Relaxed structures: YAg2Si2

In YAg2Si2, a fraction x of the Si atoms was replaced by Ga. Every composition used one cell of 10 atoms with 4 of these sites, and the atoms and the lattice relaxed.

YAg2Si2 (Fmmm), relaxed in r2SCAN (our DFT code):
{"group": "Fmmm", "cell": {"a": 5.844, "b": 5.855, "c": 10.742}, "sites": [["Ag", "8f", 0.25, 0.25, 0.25], ["Si", "8i", 0, 0, 0.3937], ["Y", "4a", 0, 0, 0]]}

YAg2Si2 (Fmmm), relaxed in PBEsol (our DFT code):
{"group": "Fmmm", "cell": {"a": 5.792, "b": 5.805, "c": 10.623}, "sites": [["Ag", "8f", 0.25, 0.25, 0.25], ["Si", "8i", 0, 0, 0.3926], ["Y", "4a", 0, 0, 0]]}

YAg2Si2 (Fmmm), relaxed in BEEF-vdW (VASP):
{"group": "Fmmm", "cell": {"a": 5.868, "b": 5.877, "c": 10.903}, "sites": [["Ag", "8f", 0.25, 0.25, 0.25], ["Si", "8i", 0, 0, 0.3954], ["Y", "4a", 0, 0, 0]]}

YAg2Si2 (Fmmm), relaxed in HSEsol (our DFT code):
{"group": "Fmmm", "cell": {"a": 5.792, "b": 5.805, "c": 10.649}, "sites": [["Ag", "8f", 0.25, 0.25, 0.25], ["Si", "8i", 0, 0, 0.3934], ["Y", "4a", 0, 0, 0]]}

YAg2Si2 (Fmmm), relaxed in HSE06 (our DFT code):
{"group": "Fmmm", "cell": {"a": 5.844, "b": 5.857, "c": 10.767}, "sites": [["Ag", "8f", 0.25, 0.25, 0.25], ["Si", "8i", 0, 0, 0.3941], ["Y", "4a", 0, 0, 0]]}

Y2Ag4GaSi3 (Amm2), relaxed in PBEsol (our DFT code):
{"group": "Amm2", "cell": {"a": 5.812, "b": 5.82, "c": 10.706}, "sites": [["Ag", "8f", 0.2472, 0.2479, 0.2485], ["Ga", "2b", 0.5, 0, 0.8917], ["Si", "2a", 0, 0, 0.3935], ["Si", "2a", 0, 0, 0.6073], ["Si", "2b", 0.5, 0, 0.109], ["Y", "2a", 0, 0, 0.0011], ["Y", "2b", 0.5, 0, 0.5033]]}

Y2Ag4GaSi3 (Amm2), relaxed in HSEsol (our DFT code):
{"group": "Amm2", "cell": {"a": 5.807, "b": 5.816, "c": 10.759}, "sites": [["Ag", "8f", 0.2474, 0.2478, 0.2486], ["Ga", "2b", 0.5, 0, 0.8919], ["Si", "2a", 0, 0, 0.3945], ["Si", "2a", 0, 0, 0.6063], ["Si", "2b", 0.5, 0, 0.1075], ["Y", "2a", 0, 0, 0.0014], ["Y", "2b", 0.5, 0, 0.504]]}

YAg2GaSi (Cmcm), relaxed in PBEsol (our DFT code):
{"group": "Cmcm", "cell": {"a": 5.847, "b": 10.748, "c": 5.85}, "sites": [["Ag", "8e", 0.2452, 0, 0], ["Ga", "4c", 0, 0.359, 0.25], ["Si", "4c", 0, 0.1418, 0.25], ["Y", "4c", 0, 0.2525, 0.75]]}

YAg2GaSi (Cmcm), relaxed in BEEF-vdW (VASP):
{"group": "Cmcm", "cell": {"a": 5.93, "b": 11.102, "c": 5.932}, "sites": [["Ag", "8e", 0.2444, 0, 0], ["Ga", "4c", 0, 0.3574, 0.25], ["Si", "4c", 0, 0.1457, 0.25], ["Y", "4c", 0, 0.253, 0.75]]}

YAg2GaSi (Cmcm), relaxed in HSEsol (our DFT code):
{"group": "Cmcm", "cell": {"a": 5.842, "b": 10.801, "c": 5.849}, "sites": [["Ag", "8e", 0.245, 0.5, 0], ["Ga", "4c", 0, 0.1409, 0.25], ["Si", "4c", 0, 0.3565, 0.25], ["Y", "4c", 0, 0.2469, 0.75]]}

YAg2GaSi (Cmcm), relaxed in HSE06 (our DFT code):
{"group": "Cmcm", "cell": {"a": 5.9, "b": 10.941, "c": 5.906}, "sites": [["Ag", "8e", 0.2445, 0, 0], ["Ga", "4c", 0, 0.3588, 0.25], ["Si", "4c", 0, 0.1446, 0.25], ["Y", "4c", 0, 0.2533, 0.75]]}

Y2Ag4Ga3Si (Amm2), relaxed in PBEsol (our DFT code):
{"group": "Amm2", "cell": {"a": 5.936, "b": 5.914, "c": 10.662}, "sites": [["Ag", "8f", 0.2466, 0.247, 0.2517], ["Ga", "2a", 0, 0, 0.6097], ["Ga", "2b", 0.5, 0, 0.1103], ["Ga", "2b", 0.5, 0, 0.8876], ["Si", "2a", 0, 0, 0.3903], ["Y", "2a", 0, 0, 0.9961], ["Y", "2b", 0.5, 0, 0.4992]]}

Y2Ag4Ga3Si (Amm2), relaxed in HSEsol (our DFT code):
{"group": "Amm2", "cell": {"a": 5.947, "b": 5.925, "c": 10.677}, "sites": [["Ag", "8f", 0.2465, 0.2466, 0.2517], ["Ga", "2a", 0, 0, 0.6101], ["Ga", "2b", 0.5, 0, 0.1097], ["Ga", "2b", 0.5, 0, 0.8873], ["Si", "2a", 0, 0, 0.3914], ["Y", "2a", 0, 0, 0.9954], ["Y", "2b", 0.5, 0, 0.4992]]}

YAg2Ga2 (Fmmm), relaxed in r2SCAN (our DFT code):
{"group": "Fmmm", "cell": {"a": 6.03, "b": 6.034, "c": 10.748}, "sites": [["Ag", "8f", 0.25, 0.25, 0.25], ["Ga", "8i", 0, 0, 0.3887], ["Y", "4a", 0, 0, 0]]}

YAg2Ga2 (Fmmm), relaxed in PBEsol (our DFT code):
{"group": "Fmmm", "cell": {"a": 5.979, "b": 5.983, "c": 10.647}, "sites": [["Ag", "8f", 0.25, 0.25, 0.25], ["Ga", "8i", 0, 0, 0.388], ["Y", "4a", 0, 0, 0]]}

YAg2Ga2 (Fmmm), relaxed in BEEF-vdW (VASP):
{"group": "Fmmm", "cell": {"a": 6.048, "b": 6.058, "c": 11.14}, "sites": [["Ag", "8f", 0.25, 0.25, 0.25], ["Ga", "8i", 0, 0, 0.3915], ["Y", "4a", 0, 0, 0]]}

YAg2Ga2 (Fmmm), relaxed in HSEsol (our DFT code):
{"group": "Fmmm", "cell": {"a": 6.011, "b": 6.013, "c": 10.602}, "sites": [["Ag", "8f", 0.25, 0.25, 0.25], ["Ga", "8i", 0, 0, 0.3877], ["Y", "4a", 0, 0, 0]]}

YAg2Ga2 (Fmmm), relaxed in HSE06 (our DFT code):
{"group": "Fmmm", "cell": {"a": 6.07, "b": 6.073, "c": 10.775}, "sites": [["Ag", "8f", 0.25, 0.25, 0.25], ["Ga", "8i", 0, 0, 0.3884], ["Y", "4a", 0, 0, 0]]}
